Relaxed structures: P63/mcm Hf5Al3N(10-10) on P-6m2 MoP(0001)

2 cells of Hf5Al3N(10-10) on 10 of MoP(0001), with [0001] along [1-100]; the film is strained by +0.5% and −0.6% in the plane and +0.2% along its normal. The learned potential PET-MAD placed the film on the substrate, for up to three pairs of terminations. DFT then relaxed up to 6 Å on each side of the interface, with the rest of the substrate held and the rest of the film rigid, and the same atoms of each slab alone.

The interface (24 Al, 40 Hf, 40 Mo, 8 N and 40 P atoms), relaxed in r2SCAN+rVV10:
152
Lattice="0 5.5932 0 -16.1461 0 0 0 0 40.32" pbc="T T F"
P -12.916 1.862 7.391
P -9.687 1.862 7.391
P -6.458 1.862 7.391
P -3.228 1.862 7.391
P 0.001 1.862 7.391
P -14.531 4.659 7.391
P -11.302 4.659 7.391
P -8.072 4.659 7.391
P -4.843 4.659 7.391
P -1.614 4.659 7.391
Mo -14.532 2.793 8.982
Mo -11.303 2.793 8.982
Mo -8.073 2.793 8.982
Mo -4.844 2.793 8.982
Mo -1.615 2.793 8.982
Mo -12.917 5.59 8.982
Mo -9.688 5.59 8.982
Mo -6.459 5.59 8.982
Mo -3.23 5.59 8.982
Mo 0 5.59 8.982
P -12.917 1.864 10.57
P -9.687 1.864 10.57
P -6.458 1.864 10.57
P -3.229 1.864 10.57
P 0 1.864 10.57
P -14.531 4.661 10.57
P -11.302 4.661 10.57
P -8.073 4.661 10.57
P -4.844 4.661 10.57
P -1.615 4.661 10.57
Mo -12.917 0 12.165
Mo -9.688 0 12.165
Mo -6.458 0 12.165
Mo -3.229 0 12.165
Mo 0 0 12.165
Mo -14.531 2.797 12.165
Mo -11.302 2.797 12.165
Mo -8.073 2.797 12.165
Mo -4.844 2.797 12.165
Mo -1.615 2.797 12.165
P -12.912 1.866 13.754
P -9.692 1.868 13.761
P -6.458 1.868 13.752
P -3.225 1.871 13.759
P -0.004 1.865 13.752
P -14.532 4.664 13.751
P -11.299 4.665 13.761
P -8.077 4.663 13.754
P -4.84 4.661 13.753
P -1.618 4.667 13.759
Mo -16.143 0.001 15.332
Mo -12.92 0 15.336
Mo -9.686 0.006 15.342
Mo -3.236 0.015 15.336
Mo -14.534 2.788 15.336
Mo -11.304 2.803 15.341
Mo -8.071 2.798 15.336
Mo -4.845 2.799 15.332
Mo -1.607 2.809 15.335
Mo -6.456 5.585 15.335
P -16.115 1.836 16.962
P -6.462 1.836 16.965
P -12.953 1.859 16.953
P -9.682 1.909 16.989
P -3.214 1.915 16.983
P -14.526 4.631 16.972
P -4.868 4.638 16.963
P -11.307 4.707 16.99
P -8.042 4.658 16.958
P -1.628 4.715 16.98
Mo -12.976 0.04 18.486
Mo -9.604 0.013 18.471
Mo -3.313 0.037 18.468
Mo -14.525 2.79 18.534
Mo -11.395 2.805 18.46
Mo -8.009 2.833 18.483
Mo -4.884 2.773 18.474
Mo -1.518 2.837 18.456
Mo -16.11 5.565 18.478
Mo -6.463 5.589 18.527
Al -8.106 1.036 20.336
Al -0.064 1.758 20.338
Al -12.87 3.84 20.338
Al -4.79 4.564 20.336
Hf -10.088 2.835 20.746
Hf -10.881 0.04 20.801
Hf -2.825 2.723 20.753
Hf -2.038 5.52 20.811
Hf -13.632 1.373 21.47
Hf -5.555 1.426 21.474
Hf -15.431 4.215 21.473
Hf -7.357 4.16 21.467
N -6.455 2.791 23.033
N -14.532 5.587 23.03
Hf -8.268 1.369 23.125
Al -3.185 1.365 23.11
Hf -0.193 1.389 23.129
Al -11.242 1.525 23.104
N -14.53 2.792 23.105
Al -1.669 4.048 23.108
Hf -12.721 4.191 23.128
Al -9.734 4.214 23.104
Hf -4.647 4.213 23.126
N -6.457 5.589 23.106
Hf -13.611 1.397 24.655
Hf -5.547 1.402 24.662
Hf -15.447 4.181 24.657
Hf -7.373 4.177 24.657
Hf -10.497 5.585 25.368
Hf -2.424 5.585 25.368
Hf -10.488 2.789 25.485
Hf -2.414 2.789 25.485
Al -8.085 1.345 25.922
Al -0.012 1.345 25.922
Al -12.905 4.226 25.923
Al -4.832 4.226 25.923
Al -12.121 1.355 27.265
Al -4.048 1.355 27.265
Al -8.868 4.233 27.263
Al -0.795 4.233 27.263
Hf -14.536 2.788 27.702
Hf -6.463 2.788 27.702
Hf -14.528 5.585 27.817
Hf -6.455 5.585 27.817
Hf -9.587 1.409 28.486
Hf -1.514 1.409 28.486
Hf -11.405 4.177 28.483
Hf -3.332 4.177 28.483
Hf -12.325 1.364 30.088
Hf -4.252 1.364 30.088
Al -15.314 1.501 30.077
Al -7.241 1.501 30.077
N -10.495 2.792 30.058
N -2.422 2.792 30.058
Al -13.75 4.073 30.076
Al -5.677 4.073 30.076
Hf -8.671 4.217 30.087
Hf -0.598 4.217 30.087
N -10.495 5.587 30.058
N -2.422 5.587 30.058
Hf -9.578 1.409 31.6
Hf -1.505 1.409 31.6
Hf -11.414 4.179 31.598
Hf -3.341 4.179 31.598
Hf -14.532 5.585 32.303
Hf -6.458 5.585 32.303
Hf -14.536 2.791 32.502
Hf -6.462 2.791 32.502
Al -12.059 1.354 32.976
Al -3.986 1.354 32.976
Al -8.933 4.241 32.979
Al -0.86 4.241 32.979

The strained slab of P63/mcm Hf5Al3N(10-10) alone (24 Al, 40 Hf and 8 N atoms), relaxed in r2SCAN+rVV10:
72
Lattice="0 5.5932 0 -16.1461 0 0 0 0 25.92" pbc="T T F"
Al -8.067 1.385 6.595
Al -0.001 1.408 6.597
Al -12.909 4.265 6.597
Al -4.842 4.285 6.595
Hf -10.48 2.834 7.089
Hf -2.432 2.836 7.09
Hf -10.492 0.035 7.255
Hf -2.416 0.041 7.255
Hf -13.616 1.444 7.941
Hf -5.54 1.446 7.942
Hf -15.437 4.227 7.941
Hf -7.368 4.225 7.942
N -14.527 0.037 9.466
N -6.454 0.037 9.468
Hf -8.283 1.412 9.474
Hf -0.211 1.413 9.476
Al -11.272 1.527 9.484
Al -3.2 1.527 9.487
N -14.527 2.834 9.467
N -6.454 2.834 9.467
Al -9.707 4.141 9.486
Al -1.635 4.143 9.483
Hf -12.697 4.255 9.476
Hf -4.626 4.257 9.474
Hf -13.621 1.447 11.06
Hf -5.548 1.446 11.061
Hf -15.434 4.22 11.059
Hf -7.36 4.221 11.06
Hf -10.493 0.037 11.74
Hf -2.42 0.037 11.74
Hf -10.484 2.834 11.856
Hf -2.411 2.834 11.856
Al -8.082 1.39 12.294
Al -0.009 1.39 12.294
Al -12.901 4.271 12.295
Al -4.828 4.271 12.295
Al -12.117 1.4 13.637
Al -4.044 1.4 13.637
Al -8.864 4.278 13.635
Al -0.791 4.278 13.635
Hf -14.532 2.833 14.073
Hf -6.459 2.833 14.073
Hf -14.524 0.037 14.189
Hf -6.452 0.037 14.189
Hf -9.583 1.454 14.858
Hf -1.51 1.454 14.858
Hf -11.401 4.222 14.854
Hf -3.328 4.222 14.854
N -10.492 0.039 16.43
N -2.419 0.039 16.43
Al -15.31 1.546 16.448
Al -7.237 1.546 16.448
N -10.492 2.837 16.429
N -2.418 2.837 16.429
Al -13.746 4.118 16.448
Al -5.673 4.118 16.448
Hf -12.321 1.409 16.46
Hf -4.248 1.409 16.46
Hf -8.668 4.262 16.459
Hf -0.595 4.262 16.459
Hf -9.575 1.454 17.971
Hf -1.501 1.454 17.971
Hf -11.41 4.224 17.969
Hf -3.337 4.224 17.969
Hf -14.528 0.037 18.674
Hf -6.455 0.037 18.674
Hf -14.532 2.836 18.874
Hf -6.459 2.836 18.874
Al -12.055 1.399 19.348
Al -3.982 1.399 19.348
Al -8.929 4.286 19.35
Al -0.856 4.286 19.35

The interface (24 Al, 40 Hf, 40 Mo, 8 N and 40 P atoms), relaxed in r2SCAN+rVV10:
152
Lattice="0 5.5932 0 -16.1461 0 0 0 0 38.4" pbc="T T F"
Mo -12.915 0.001 6.531
Mo -9.686 0.001 6.531
Mo -6.457 0.001 6.531
Mo -3.228 0.001 6.531
Mo 0.002 0.001 6.531
Mo -14.53 2.797 6.531
Mo -11.301 2.797 6.531
Mo -8.072 2.797 6.531
Mo -4.842 2.797 6.531
Mo -1.613 2.797 6.531
P -12.916 1.867 7.959
P -9.687 1.867 7.959
P -6.458 1.867 7.959
P -3.228 1.867 7.959
P 0.001 1.867 7.959
P -14.531 4.663 7.959
P -11.302 4.663 7.959
P -8.072 4.663 7.959
P -4.843 4.663 7.959
P -1.614 4.663 7.959
Mo -12.917 0 9.626
Mo -9.688 0 9.626
Mo -6.458 0 9.626
Mo -3.229 0 9.626
Mo 0 0 9.626
Mo -14.531 2.797 9.626
Mo -11.302 2.797 9.626
Mo -8.073 2.797 9.626
Mo -4.844 2.797 9.626
Mo -1.615 2.797 9.626
P -12.917 1.864 11.205
P -9.688 1.864 11.205
P -6.458 1.864 11.205
P -3.229 1.864 11.205
P 0 1.864 11.205
P -14.531 4.661 11.205
P -11.302 4.661 11.205
P -8.073 4.661 11.205
P -4.844 4.661 11.205
P -1.615 4.661 11.205
Mo -16.127 0.001 12.807
Mo -6.469 0.01 12.789
Mo -3.231 0.018 12.785
Mo -14.512 2.788 12.823
Mo -11.309 2.788 12.838
Mo -8.091 2.796 12.806
Mo -4.843 2.813 12.785
Mo -1.602 2.808 12.79
Mo -12.907 5.585 12.838
Mo -9.705 5.583 12.822
P -3.219 1.9 14.343
P -4.855 4.693 14.341
P -9.693 1.819 14.421
P -16.126 1.868 14.383
P -6.456 1.895 14.372
P -14.521 4.618 14.423
P -8.089 4.663 14.381
P -1.617 4.698 14.373
P -12.922 1.858 14.467
P -11.293 4.654 14.466
Mo -6.461 0.001 15.915
Mo -3.289 0.068 15.921
Mo -1.606 2.804 15.912
Mo -4.796 2.864 15.92
Mo -16.118 0.017 15.954
Mo -11.239 2.756 16.037
Mo -8.096 2.809 15.953
Mo -12.97 5.554 16.041
Mo -14.594 2.779 16.067
Mo -9.62 5.57 16.066
P -6.413 1.946 17.355
P -1.667 4.754 17.351
P -12.858 1.836 17.517
P -3.17 1.95 17.491
P -11.347 4.621 17.52
P -4.905 4.733 17.516
P -0.224 1.734 17.618
P -7.845 4.525 17.617
P -9.566 1.865 17.743
P -14.648 4.672 17.743
Al -14.571 2.333 19.049
Al -9.634 5.107 19.063
Hf -3.568 0.184 19.394
Al -6.379 1.13 19.423
Al -1.59 3.921 19.411
Hf -12.638 0.13 19.467
Hf -11.572 2.926 19.5
Hf -4.407 2.989 19.452
Hf -0.755 1.541 20.488
Hf -7.266 4.345 20.477
Hf -8.948 1.708 20.555
Hf -15.219 4.513 20.568
Al -11.37 1.503 21.922
Al -3.264 1.601 21.892
Hf -14.252 1.695 21.935
Al -12.801 4.403 21.931
Hf -9.905 4.464 21.942
Al -4.745 4.51 21.889
Hf -1.8 4.401 22.042
N -16.104 0.235 22.073
N -8.051 0.222 22.073
Hf -6.224 1.628 22.052
N -16.11 3.018 22.076
N -8.058 3.033 22.058
Hf -8.99 1.613 23.603
Hf -0.896 1.617 23.592
Hf -15.172 4.429 23.611
Hf -7.119 4.426 23.588
Hf -12.083 3.012 24.251
Hf -4.01 3.012 24.251
Hf -12.074 0.215 24.368
Hf -4.001 0.215 24.368
Al -14.492 1.652 24.806
Al -6.419 1.652 24.806
Al -9.672 4.365 24.805
Al -1.599 4.365 24.805
Al -10.454 1.659 26.146
Al -2.381 1.659 26.146
Al -13.708 4.374 26.148
Al -5.635 4.374 26.148
Hf -16.122 0.215 26.584
Hf -8.049 0.215 26.584
Hf -16.115 3.012 26.7
Hf -8.042 3.012 26.7
Hf -12.991 1.603 27.366
Hf -4.918 1.603 27.366
Hf -11.173 4.428 27.369
Hf -3.1 4.428 27.369
N -12.082 0.219 28.94
N -4.009 0.219 28.94
N -12.082 3.013 28.941
N -4.009 3.013 28.941
Al -15.337 1.499 28.959
Al -7.264 1.499 28.959
Hf -10.258 1.643 28.97
Hf -2.185 1.643 28.97
Hf -13.911 4.383 28.971
Hf -5.838 4.383 28.971
Al -8.828 4.52 28.96
Al -0.754 4.52 28.96
Hf -13 1.605 30.48
Hf -4.927 1.605 30.48
Hf -11.165 4.428 30.483
Hf -3.092 4.428 30.483
Hf -16.118 3.011 31.186
Hf -8.045 3.011 31.186
Hf -16.122 0.217 31.385
Hf -8.049 0.217 31.385
Al -10.519 1.667 31.861
Al -2.446 1.667 31.861
Al -13.646 4.373 31.859
Al -5.572 4.373 31.859
